Relaxed point defects in BaSnO3 (Pm-3m)

Each is one defect in a periodic cell, named by the atoms that it adds and removes. Nearby atoms may have rearranged, and its site needn't be the most stable one. Unless it was free, the lattice is the bulk crystal's, which may come from another functional.

One interstitial H atom (Ba8HO24Sn8), relaxed in r2SCAN with the lattice free:
41
Lattice="8.2972 0.0005 0 0.0005 8.3708 0 0 0 8.3415" pbc="T T T"
H 1.151 0.033 2.064
O 2.119 0.028 2.063
O 6.097 0.028 2.066
O 0.045 1.886 2.064
Sn 6.247 2.106 2.065
Sn 2.096 2.217 2.065
O 4.147 2.198 2.066
O 1.922 4.214 2.068
O 6.368 4.213 2.065
Sn 2.095 6.21 2.066
O 4.147 6.228 2.065
Sn 6.247 6.321 2.065
O 0.043 6.536 2.066
O 2.085 2.113 4.139
O 2.085 6.314 4.139
Ba 4.162 0.028 4.182
O 6.234 2.124 4.153
Ba 4.182 4.214 4.174
Ba 8.283 4.214 4.192
O 6.231 6.302 4.153
Ba 8.223 0.028 4.281
O 2.029 0.028 6.238
O 6.239 0.028 6.236
Sn 2.08 2.125 6.236
O 4.149 2.086 6.235
Sn 6.211 2.135 6.236
O 8.294 2.155 6.237
O 2.108 4.214 6.235
O 6.183 4.213 6.237
Sn 2.08 6.302 6.236
O 4.149 6.341 6.237
Sn 6.211 6.293 6.236
O 8.293 6.271 6.236
Ba 8.223 0.028 8.191
Ba 4.163 0.028 8.29
O 2.087 2.117 8.333
O 6.232 2.123 8.32
Ba 4.182 4.214 8.299
Ba 8.284 4.214 8.281
O 2.084 6.311 8.333
O 6.232 6.304 8.32

F in place of one O atom (Ba26FO77Sn26, charge +1), relaxed in r2SCAN:
130
Lattice="12.3934 4.1311 0 0 12.3934 -4.1311 4.1311 0 12.3934" pbc="T T T"
O 0.001 6.189 -2.062
O 2.068 8.265 -2.065
O 6.191 8.267 -2.067
Sn 2.068 10.334 -2.067
Sn 6.2 10.333 -2.067
O 8.265 10.323 -2.066
Sn 10.327 10.33 -2.067
O 4.13 10.357 -2.067
O 2.019 12.425 -2.067
O 6.22 12.396 -2.069
O 10.331 12.395 -2.064
O 8.29 14.488 -2.067
Sn 10.342 14.465 -2.065
O 12.4 14.464 -2.066
O 2.02 2.066 0.029
Ba 4.147 4.147 -0.025
Ba 8.244 4.117 -0.025
O 2.061 6.188 0.001
O 6.18 6.199 -0.002
O 10.371 6.197 0.03
Ba 4.124 8.266 -0.004
Ba 8.239 8.28 -0.021
Ba 12.391 8.29 -0.031
O 2.067 10.336 -0.005
O 6.196 10.328 0
O 10.325 10.319 0.003
Ba 4.154 12.375 0.019
Ba 8.269 12.39 0.002
Ba 12.393 12.393 -0.001
O 10.332 14.468 -0.002
Sn 2.198 2.065 2.065
O 4.195 2.062 2.065
Sn 6.24 2.067 2.064
O 2.013 4.098 2.065
O 6.196 4.131 2.065
O 10.381 4.164 2.065
Sn 2.051 6.191 2.064
O 4.104 6.17 2.064
Sn 6.154 6.194 2.065
O 8.199 6.2 2.067
Sn 10.196 6.197 2.066
F 12.393 6.197 2.062
O 10.374 8.23 2.066
O 2.06 8.261 2.063
O 6.173 8.26 2.068
Sn 2.065 10.327 2.065
O 4.127 10.332 2.065
Sn 6.192 10.324 2.068
O 8.263 10.299 2.065
Sn 10.325 10.32 2.065
O 12.386 10.321 2.066
O 6.202 12.39 2.066
O 10.325 12.389 2.063
Sn 10.325 14.457 2.068
O 12.392 14.467 2.061
O 2.018 2.066 4.1
O 6.215 2.064 4.131
O 6.18 6.198 4.132
O 10.376 6.195 4.1
Ba 4.122 8.263 4.133
O 6.196 10.327 4.133
O 10.324 10.32 4.127
O 14.454 10.319 4.128
Ba 4.127 12.395 4.126
Ba 8.261 12.392 4.13
Ba 12.391 12.396 4.129
O 10.323 14.46 4.132
O 14.459 14.464 4.13
Ba 4.149 4.146 4.154
Ba 8.245 4.115 4.155
Ba 12.396 4.103 4.161
Ba 8.241 8.279 4.15
Ba 12.392 8.288 4.158
O 2.065 0.003 6.187
O 4.127 2.063 6.17
Sn 6.198 2.064 6.196
O 8.264 2.065 6.2
O 6.197 4.131 6.195
O 10.326 4.135 6.191
O 4.129 6.197 6.199
Sn 6.194 6.198 6.196
O 8.267 6.199 6.173
Sn 10.33 6.198 6.192
O 12.394 6.198 6.191
Sn 14.458 6.195 6.194
O 6.196 8.264 6.199
O 10.326 8.26 6.187
O 14.46 8.258 6.188
O 4.131 10.336 6.202
Sn 6.197 10.329 6.198
O 8.261 10.328 6.196
Sn 10.325 10.328 6.195
O 12.392 10.32 6.19
Sn 14.46 10.327 6.197
O 6.197 12.396 6.203
O 10.327 12.393 6.193
O 14.458 12.393 6.196
Sn 10.329 14.459 6.195
O 12.395 14.46 6.193
Sn 14.457 14.459 6.195
Ba 4.132 12.367 8.234
Ba 8.283 12.377 8.242
O 6.19 2.063 8.261
Ba 4.13 4.129 8.257
Ba 8.262 4.131 8.261
Ba 12.394 4.134 8.266
O 6.202 6.196 8.26
O 10.331 6.201 8.26
O 14.46 6.196 8.262
Ba 4.132 8.259 8.264
Ba 8.263 8.265 8.261
Ba 12.396 8.26 8.266
O 6.198 10.337 8.265
O 10.328 10.328 8.26
O 14.458 10.324 8.262
Ba 12.402 12.393 8.258
O 10.344 14.459 8.26
O 14.464 14.467 8.264
O 4.13 2.065 10.335
Sn 6.194 2.064 10.33
O 8.257 2.065 10.349
O 6.196 4.127 10.333
O 10.327 4.132 10.327
O 14.458 4.136 10.337
Sn 6.198 6.198 10.325
O 8.26 6.197 10.324
Sn 10.325 6.2 10.325
Sn 14.459 6.199 10.331
O 14.46 8.26 10.335
O 12.396 6.2 10.35

F in place of one O atom (Ba12FO35Sn12, charge +1), relaxed in HSE06:
60
Lattice="4.1311 8.2623 4.1311 4.1311 4.1311 -8.2623 -4.1311 8.2623 -4.1311" pbc="T T T"
O 2.067 8.264 -10.321
O 0.001 10.33 -10.32
Sn 2.062 10.339 -10.328
O 2.024 12.426 -10.326
O 2.068 10.326 -8.262
O 2.023 14.46 -8.292
O 2.098 6.2 -8.233
Ba 0.004 12.362 -8.226
Ba 4.155 16.537 -8.236
O 2.119 4.165 -6.2
Sn 1.933 6.196 -6.199
F 4.13 6.199 -6.201
O 2.107 8.23 -6.194
O 6.149 8.229 -6.196
Sn -2.072 10.324 -6.189
O 0 10.31 -6.182
Sn 2.07 10.319 -6.196
O 4.131 10.324 -6.198
Sn 6.188 10.318 -6.197
O 2.068 12.393 -6.204
O 6.194 12.393 -6.187
O 0.002 14.453 -6.2
Sn 2.064 14.462 -6.201
O 4.131 14.46 -6.201
Sn 6.198 14.458 -6.193
O 2.069 16.526 -6.203
O 2.112 6.193 -4.162
Ba 0.021 12.41 -4.153
Ba 4.108 12.382 -4.155
Ba 4.102 16.538 -4.151
O 2.067 2.074 -4.13
Ba -0.003 8.262 -4.132
Ba 4.142 8.292 -4.098
O -2.103 10.329 -4.099
O 2.075 10.324 -4.136
O 6.2 10.328 -4.131
O 2.056 14.46 -4.132
O -0.001 2.07 -2.053
O 2.064 4.131 -2.065
O 0.002 6.217 -2.085
Sn 2.074 6.201 -2.072
O 2.085 8.262 -2.076
Sn -1.932 10.329 -2.062
O 0.058 10.321 -2.062
Sn 2.1 10.333 -2.064
Sn 6.206 10.338 -2.064
O 4.152 10.351 -2.074
O 2.064 12.394 -2.065
O -0.02 14.441 -2.062
Sn 2.034 14.455 -2.066
O 4.075 14.464 -2.058
O 2.048 16.525 -2.059
Ba 0.001 4.164 -0.034
O 2.059 6.193 0
Ba 0.028 8.248 0.021
Ba 4.132 8.263 -0.002
O 2.085 10.325 0.002
Ba 4.108 12.378 0.021
O 2.049 14.465 0.005
Ba -0.005 16.496 -0.03

F in place of one O atom (Ba12FO35Sn12, atomic moments summing to 1 μB), relaxed in HSE06:
60
Lattice="4.1311 8.2623 4.1311 4.1311 4.1311 -8.2623 -4.1311 8.2623 -4.1311" pbc="T T T"
O 0.002 10.326 -10.321
Sn 2.062 10.339 -10.33
O 2.022 12.423 -10.327
O 2.069 10.326 -8.262
O 2.022 14.461 -8.286
O 2.101 6.199 -8.238
Ba 0.003 12.362 -8.226
Ba 4.152 16.539 -8.235
O 2.12 4.16 -6.2
Sn 1.936 6.195 -6.199
F 4.131 6.199 -6.2
O 2.109 8.234 -6.193
O 6.147 8.234 -6.196
Sn -2.074 10.323 -6.188
O -0.001 10.309 -6.182
Sn 2.07 10.319 -6.195
O 4.129 10.329 -6.196
Sn 6.185 10.318 -6.198
O 2.066 12.393 -6.201
O 6.194 12.392 -6.189
O 0.003 14.454 -6.195
Sn 2.064 14.462 -6.201
O 4.132 14.46 -6.201
Sn 6.199 14.458 -6.192
O 2.068 16.527 -6.201
O 2.111 6.195 -4.159
Ba 0.017 12.411 -4.155
Ba 4.111 12.38 -4.157
Ba 4.106 16.54 -4.151
O 2.068 2.072 -4.129
Ba -0.003 8.262 -4.132
Ba 4.141 8.292 -4.099
O -2.101 10.328 -4.102
O 2.073 10.326 -4.131
O 6.201 10.328 -4.131
O 2.059 14.458 -4.133
O -0.002 2.069 -2.059
O -2.063 4.133 -2.061
O 2.064 4.131 -2.065
O 0.002 6.218 -2.086
Sn 2.075 6.202 -2.072
O 2.085 8.266 -2.074
Sn -1.936 10.33 -2.062
O 0.057 10.321 -2.06
Sn 2.1 10.334 -2.062
Sn 6.209 10.338 -2.063
O 4.152 10.351 -2.073
O 2.063 12.394 -2.065
O -0.02 14.44 -2.064
Sn 2.033 14.454 -2.068
O 4.075 14.463 -2.06
O 2.048 16.522 -2.06
Ba 0.001 4.164 -0.035
O 2.057 6.195 -0.001
Ba 0.024 8.247 0.022
Ba 4.132 8.263 -0.001
O 2.082 10.326 0.003
Ba 4.112 12.378 0.022
O 2.051 14.463 0
Ba -0.004 16.496 -0.03
